Relaxed structures: P21/m PbTi3O7(001) on P41212 TeO2(110)

2 cells of PbTi3O7(001) on 1 of TeO2(110), with [100] along [1-10]; the film is strained by +2.6% and −0.2% in the plane and −0.7% along its normal. The learned potential PET-MAD placed the film on the substrate, for up to three pairs of terminations. DFT then relaxed up to 6 Å on each side of the interface, with the rest of the substrate held and the rest of the film rigid, and the same atoms of each slab alone.

The strained slab of P21/m PbTi3O7(001) alone (56 O, 8 Pb and 24 Ti atoms), relaxed in r2SCAN+rVV10:
88
Lattice="6.7541 0 0 0 7.6001 0 0 0 33.6" pbc="T T F"
O 3.382 3.697 6.76
O 3.382 7.496 6.76
O 6.457 3.696 7.218
O 6.457 7.497 7.218
Ti 1.719 3.697 7.431
Ti 1.719 7.497 7.432
O 1.624 1.797 7.737
O 1.624 5.597 7.737
Ti 4.875 3.696 7.972
Ti 4.874 7.496 7.972
O 4.538 1.796 8.528
O 4.538 5.596 8.528
O 2.315 3.697 9.229
O 2.315 7.497 9.229
Ti 2.131 1.797 9.641
Ti 2.131 5.597 9.641
O 5.325 3.696 9.975
O 5.325 7.496 9.975
O 0.539 1.794 10.341
O 0.54 5.595 10.341
Ti 5.309 1.795 10.437
Ti 5.309 5.595 10.437
O 3.356 1.8 11.07
O 3.356 5.6 11.07
O 5.565 1.796 12.258
O 5.565 5.596 12.258
Pb 0.564 3.704 12.518
Pb 0.564 7.504 12.518
Ti 3.65 1.818 13.028
Ti 3.65 5.618 13.028
O 3.892 3.692 13.322
O 3.892 7.492 13.322
O 1.859 1.769 13.505
O 1.859 5.569 13.505
O 6.482 3.728 14.705
O 6.482 7.528 14.705
O 4.452 1.799 14.886
O 4.452 5.599 14.886
Ti 4.69 3.67 15.178
Ti 4.69 7.47 15.178
Pb 1.024 1.777 15.693
Pb 1.024 5.577 15.693
O 2.777 3.701 15.951
O 2.777 7.501 15.951
O 5.032 3.691 17.129
O 5.032 7.491 17.129
Ti 3.027 3.721 17.744
Ti 3.027 7.521 17.744
O 1.055 3.725 17.974
O 1.055 7.525 17.974
O 3.102 1.807 18.152
O 3.102 5.607 18.152
Ti 6.176 3.667 18.663
Ti 6.176 7.467 18.663
O 5.909 1.784 19.135
O 5.909 5.584 19.135
O 3.998 3.706 19.616
O 3.998 7.506 19.616
Ti 3.735 1.824 20.084
Ti 3.735 5.624 20.084
O 0.051 3.683 20.595
O 0.051 7.483 20.595
O 2.097 1.77 20.771
O 2.097 5.57 20.771
Ti 0.134 1.766 21.001
Ti 0.134 5.566 21.001
O 4.861 1.792 21.612
O 4.861 5.592 21.612
O 0.351 1.778 22.793
O 0.351 5.578 22.793
Pb 2.041 3.687 23.4
Pb 2.041 7.487 23.4
Ti 5.176 1.788 23.494
Ti 5.176 5.588 23.494
O 5.43 3.685 23.772
O 5.43 7.485 23.772
O 3.437 1.784 24.202
O 3.437 5.584 24.202
O 5.949 1.786 25.315
O 5.949 5.586 25.315
O 1.249 3.688 25.588
Ti 6.198 3.687 25.574
O 1.249 7.487 25.588
Ti 6.198 7.487 25.574
Pb 3.431 1.785 26.543
Pb 3.431 5.585 26.543
O 4.838 3.684 26.827
O 4.838 7.484 26.827

The interface (104 O, 8 Pb, 24 Te and 24 Ti atoms), relaxed in r2SCAN+rVV10:
160
Lattice="6.7541 0 0 0 7.6001 0 0 0 56" pbc="T T F"
O 4.801 0.999 6.808
Te 0.072 0.448 7.272
Te 3.284 1.982 7.276
O 2.216 0.449 7.541
O 0.128 1.951 8.384
O 6.411 6.646 8.409
O 3.731 2.397 9.087
O 2.911 5.323 9.15
O 5.436 4.394 9.895
O 1.33 3.455 10.237
Te 3.364 4.003 10.313
Te 6.614 5.776 10.406
Te 0.114 2.041 10.511
Te 3.362 7.571 10.601
O 1.271 0.549 10.68
O 5.359 7.1 10.963
O 3.705 1.386 11.826
O 2.868 6.176 11.811
O 6.356 5.154 12.445
O 0.426 2.323 12.586
O 4.713 3.311 13.452
O 2.041 4.289 13.452
Te 0 3.8 13.705
Te 3.531 1.9 13.859
Te 3.223 5.7 13.859
Te 0 0 14.014
O 4.713 0.489 14.266
O 2.041 7.111 14.266
O 0.407 1.411 15.195
O 6.347 6.189 15.195
O 3.784 2.389 15.9
O 2.97 5.211 15.9
O 1.336 3.311 16.829
O 5.418 4.289 16.829
Te 3.377 3.8 17.082
Te 0.154 1.9 17.236
Te 6.6 5.7 17.236
Te 3.377 0 17.39
O 1.336 0.489 17.643
O 5.418 7.111 17.643
O 3.784 1.411 18.572
O 2.97 6.189 18.572
O 0.407 2.389 19.277
O 6.347 5.211 19.277
O 4.713 3.311 20.206
O 2.041 4.289 20.206
Te 0 3.8 20.459
Te 3.531 1.9 20.613
Te 3.223 5.7 20.613
Te 0 0 20.768
O 4.713 0.489 21.021
O 2.041 7.111 21.021
O 6.293 6.134 21.876
O 0.389 1.358 22.011
O 3.936 2.4 22.673
O 3.106 5.202 22.666
O 1.455 3.274 23.457
Te 3.424 3.778 23.867
O 5.536 4.345 23.877
Te 6.716 5.82 23.912
Te 0.24 1.938 24.057
Te 3.511 0.178 24.183
O 5.524 7.219 24.313
O 1.405 0.532 24.494
O 3.884 1.479 25.395
O 3.112 6.244 25.425
O 0.616 2.697 26.007
O 0.165 5.608 26.001
Te 0.217 4.116 27.132
Te 2.655 6.409 27.279
O 2.115 4.559 27.443
O 4.437 6.043 27.759
O 0.006 5.99 29.116
O 6.671 2.237 29.188
Ti 4.968 6.039 29.575
O 2.943 2.18 29.691
O 2.816 6.106 29.784
Ti 4.941 2.222 29.864
O 4.92 0.299 30.075
O 4.884 4.148 30.067
Ti 1.352 2.209 30.45
Ti 1.243 6.027 30.547
O 0.928 0.348 31.026
O 0.978 4.094 31.002
O 5.511 2.225 31.621
O 5.713 6.02 31.568
Ti 5.435 0.26 32.019
Ti 5.418 4.184 32.014
O 1.873 2.218 32.427
O 1.765 6.02 32.487
O 3.811 0.244 32.692
O 3.806 4.203 32.699
Ti 1.842 0.322 32.885
Ti 1.831 4.112 32.883
O 6.601 0.341 33.509
O 6.602 4.09 33.498
O 2.086 0.315 34.684
O 2.086 4.115 34.684
Pb 3.839 2.206 34.944
Pb 3.839 6.006 34.944
Ti 0.172 0.293 35.454
Ti 0.172 4.093 35.454
O 0.413 2.219 35.748
O 0.413 6.019 35.748
O 5.135 0.341 35.931
O 5.135 4.141 35.931
O 3.003 2.182 37.131
O 3.003 5.982 37.131
O 0.974 0.311 37.312
O 0.974 4.111 37.312
Ti 1.211 2.241 37.604
Ti 1.211 6.041 37.604
Pb 4.299 0.334 38.119
Pb 4.299 4.134 38.119
O 6.053 2.21 38.377
O 6.053 6.01 38.377
O 1.553 2.22 39.555
O 1.553 6.02 39.555
Ti 6.302 2.19 40.17
Ti 6.302 5.99 40.17
O 4.33 2.186 40.4
O 4.33 5.986 40.4
O 6.377 0.304 40.578
O 6.377 4.104 40.578
Ti 2.697 2.243 41.089
Ti 2.697 6.043 41.089
O 2.43 0.327 41.561
O 2.43 4.127 41.561
O 0.519 2.205 42.041
O 0.519 6.005 42.041
Ti 0.256 0.287 42.51
Ti 0.256 4.087 42.51
O 3.326 2.228 43.021
O 3.326 6.028 43.021
O 5.372 0.34 43.197
O 5.372 4.14 43.197
Ti 3.409 0.344 43.427
Ti 3.409 4.144 43.427
O 1.383 0.318 44.038
O 1.383 4.118 44.038
O 3.627 0.332 45.219
O 3.627 4.132 45.219
Pb 5.316 2.224 45.826
Pb 5.316 6.024 45.826
Ti 1.697 0.323 45.92
Ti 1.697 4.123 45.92
O 1.951 2.225 46.198
O 1.951 6.025 46.198
O 6.713 0.326 46.628
O 6.713 4.126 46.628
O 2.47 0.325 47.741
O 2.47 4.125 47.741
Ti 2.719 2.224 48
O 4.524 2.223 48.014
Ti 2.719 6.024 48
O 4.524 6.023 48.014
Pb 6.706 0.325 48.969
Pb 6.706 4.125 48.969
O 1.359 2.227 49.253
O 1.359 6.027 49.253

The interface (104 O, 8 Pb, 24 Te and 24 Ti atoms), relaxed in r2SCAN+rVV10:
160
Lattice="6.7541 0 0 0 7.6001 0 0 0 56" pbc="T T F"
O 5.139 2.938 6.837
Te 3.637 2.231 7.534
Te 6.246 7.58 7.642
O 4.346 0.399 7.84
O 6.204 6.059 8.71
O 0.322 1.213 8.76
O 3.799 2.478 9.442
O 2.92 5.314 9.546
O 1.272 3.252 10.315
O 5.357 4.215 10.568
Te 3.271 3.938 10.694
Te 0.089 1.886 10.833
Te 6.542 5.653 10.791
Te 3.306 7.555 10.963
O 5.351 7.076 11.192
O 1.258 0.441 11.264
O 3.745 1.356 12.182
O 2.918 6.146 12.181
O 0.411 2.395 12.848
O 6.377 5.246 12.89
O 4.713 3.311 13.804
O 2.041 4.289 13.804
Te 0 3.8 14.057
Te 3.531 1.9 14.212
Te 3.223 5.7 14.212
Te 0 0 14.366
O 4.713 0.489 14.619
O 2.041 7.111 14.619
O 0.407 1.411 15.547
O 6.347 6.189 15.547
O 3.784 2.389 16.253
O 2.97 5.211 16.253
O 1.336 3.311 17.181
O 5.418 4.289 17.181
Te 3.377 3.8 17.434
Te 0.154 1.9 17.589
Te 6.6 5.7 17.589
Te 3.377 0 17.743
O 1.336 0.489 17.996
O 5.418 7.111 17.996
O 3.784 1.411 18.925
O 2.97 6.189 18.925
O 0.407 2.389 19.63
O 6.347 5.211 19.63
O 4.713 3.311 20.558
O 2.041 4.289 20.558
Te 0 3.8 20.811
Te 3.531 1.9 20.966
Te 3.223 5.7 20.966
Te 0 0 21.12
O 4.713 0.489 21.373
O 2.041 7.111 21.373
O 6.317 6.115 22.215
O 0.407 1.326 22.4
O 3.672 2.335 23.002
O 2.901 5.123 23.023
O 5.435 4.192 23.729
Te 3.45 3.756 24.221
Te 6.598 5.628 24.197
O 1.343 3.214 24.337
Te 0.099 1.79 24.543
Te 3.334 0.157 24.585
O 5.436 7.038 24.647
O 1.321 0.403 24.962
O 3.885 1.602 25.558
O 3.224 6.54 26.144
O 6.193 4.958 26.175
O 6.75 2.243 26.602
Te 0.608 3.908 27.242
Te 4.681 6.659 27.44
O 3.969 5.184 28.363
O 3.91 0.361 28.553
O 6.447 4.14 28.843
O 6.668 0.683 29.472
Pb 1.738 2.209 29.801
Pb 1.694 6.428 29.764
Ti 4.681 4.479 30.133
Ti 5.036 0.689 30.16
O 4.887 2.562 30.471
O 5.136 6.317 30.485
O 2.972 4.487 30.703
O 2.818 0.531 30.837
O 0.808 2.553 31.848
O 0.838 6.293 31.938
O 5.551 4.428 31.979
O 5.575 0.647 32.073
Ti 5.781 6.32 32.347
Ti 5.76 2.558 32.36
Pb 2.067 0.581 32.945
Pb 2.111 4.403 32.873
O 3.878 2.545 33.134
O 3.883 6.324 33.13
O 6.135 2.537 34.288
O 6.128 6.304 34.315
Ti 4.129 2.538 34.919
Ti 4.129 6.338 34.919
O 2.156 2.542 35.149
O 2.156 6.342 35.149
O 4.204 0.624 35.327
O 4.204 4.424 35.327
Ti 0.523 2.484 35.838
Ti 0.523 6.284 35.838
O 0.256 0.601 36.31
O 0.256 4.401 36.31
O 5.1 2.523 36.791
O 5.1 6.323 36.791
Ti 4.837 0.641 37.259
Ti 4.837 4.441 37.259
O 1.153 2.5 37.77
O 1.153 6.3 37.77
O 3.199 0.587 37.946
O 3.199 4.387 37.946
Ti 1.235 0.583 38.176
Ti 1.235 4.383 38.176
O 5.973 0.613 38.795
O 5.973 4.413 38.795
O 1.477 0.613 39.971
O 1.477 4.412 39.971
Pb 3.23 2.521 40.231
Pb 3.23 6.321 40.231
Ti 6.316 0.635 40.741
Ti 6.316 4.435 40.741
O 6.558 2.509 41.035
O 6.558 6.309 41.035
O 4.526 0.586 41.218
O 4.526 4.386 41.218
O 2.394 2.545 42.418
O 2.394 6.345 42.418
O 0.364 0.616 42.598
O 0.364 4.416 42.598
Ti 0.602 2.487 42.891
Ti 0.602 6.287 42.891
Pb 3.69 0.594 43.405
Pb 3.69 4.394 43.405
O 5.443 2.518 43.664
O 5.443 6.318 43.664
O 0.89 2.504 44.844
O 0.89 6.304 44.844
Ti 5.681 2.511 45.483
Ti 5.681 6.311 45.483
O 3.705 2.512 45.564
O 3.705 6.312 45.564
O 5.669 0.61 45.942
O 5.669 4.41 45.942
Ti 2.114 2.509 46.269
Ti 2.114 6.309 46.269
O 1.934 0.609 46.672
O 1.934 4.409 46.672
O 6.455 2.511 47.398
O 6.455 6.311 47.398
Ti 6.133 0.61 47.951
Ti 6.133 4.41 47.951
O 2.633 2.51 48.167
O 2.633 6.31 48.167
Ti 2.549 0.608 48.465
Ti 2.549 4.407 48.465
O 4.538 0.612 48.713
O 4.538 4.412 48.713
O 0.884 0.613 49.149
O 0.884 4.413 49.149

The strained slab of P21/m PbTi3O7(001) alone (56 O, 8 Pb and 24 Ti atoms), relaxed in r2SCAN+rVV10:
88
Lattice="6.7541 0 0 0 7.6001 0 0 0 33.6" pbc="T T F"
O 6.186 0.616 6.783
O 6.186 4.416 6.783
Pb 0.828 2.517 7.057
Pb 0.828 6.317 7.058
O 2.994 0.615 8.012
Ti 4.803 0.616 8.026
O 2.994 4.416 8.012
Ti 4.803 4.416 8.026
O 5.063 2.516 8.271
O 5.064 6.316 8.27
O 0.802 2.519 9.399
O 0.802 6.319 9.4
O 5.562 0.617 9.821
O 5.562 4.417 9.821
Ti 5.818 2.515 10.102
Ti 5.818 6.315 10.102
Pb 2.211 0.615 10.205
Pb 2.211 4.415 10.205
O 3.891 2.523 10.798
O 3.891 6.323 10.798
O 6.133 2.509 11.984
O 6.133 6.309 11.984
Ti 4.116 2.534 12.596
Ti 4.116 6.334 12.596
O 2.143 2.538 12.826
O 2.143 6.338 12.826
O 4.191 0.619 13.003
O 4.191 4.419 13.003
Ti 0.51 2.48 13.514
Ti 0.51 6.28 13.514
O 0.243 0.596 13.986
O 0.243 4.396 13.986
O 5.087 2.518 14.467
O 5.087 6.318 14.467
Ti 4.824 0.636 14.936
Ti 4.824 4.436 14.936
O 1.14 2.495 15.446
O 1.14 6.296 15.446
O 3.186 0.583 15.622
O 3.186 4.383 15.622
Ti 1.222 0.579 15.853
Ti 1.222 4.379 15.853
O 5.96 0.609 16.471
O 5.96 4.409 16.471
O 1.464 0.608 17.647
O 1.464 4.408 17.647
Pb 3.217 2.517 17.907
Pb 3.217 6.317 17.907
Ti 6.303 0.631 18.417
Ti 6.303 4.431 18.417
O 6.545 2.505 18.711
O 6.545 6.304 18.711
O 4.512 0.582 18.894
O 4.512 4.382 18.894
O 2.381 2.541 20.095
O 2.381 6.341 20.095
O 0.351 0.612 20.275
O 0.351 4.412 20.275
Ti 0.589 2.482 20.567
Ti 0.589 6.282 20.567
Pb 3.677 0.59 21.082
Pb 3.677 4.39 21.082
O 5.43 2.513 21.341
O 5.43 6.313 21.341
O 0.877 2.5 22.521
O 0.877 6.3 22.521
O 3.692 2.508 23.241
Ti 5.668 2.507 23.16
O 3.692 6.308 23.241
Ti 5.668 6.307 23.16
O 5.656 0.606 23.619
O 5.656 4.406 23.619
Ti 2.1 2.505 23.945
Ti 2.1 6.305 23.945
O 1.921 0.605 24.348
O 1.921 4.405 24.348
O 6.442 2.506 25.075
O 6.442 6.306 25.075
Ti 6.119 0.606 25.628
Ti 6.119 4.406 25.628
O 2.62 2.506 25.843
O 2.62 6.306 25.843
Ti 2.536 0.603 26.142
Ti 2.536 4.403 26.142
O 4.525 0.608 26.389
O 4.525 4.408 26.389
O 0.871 0.608 26.825
O 0.871 4.409 26.825
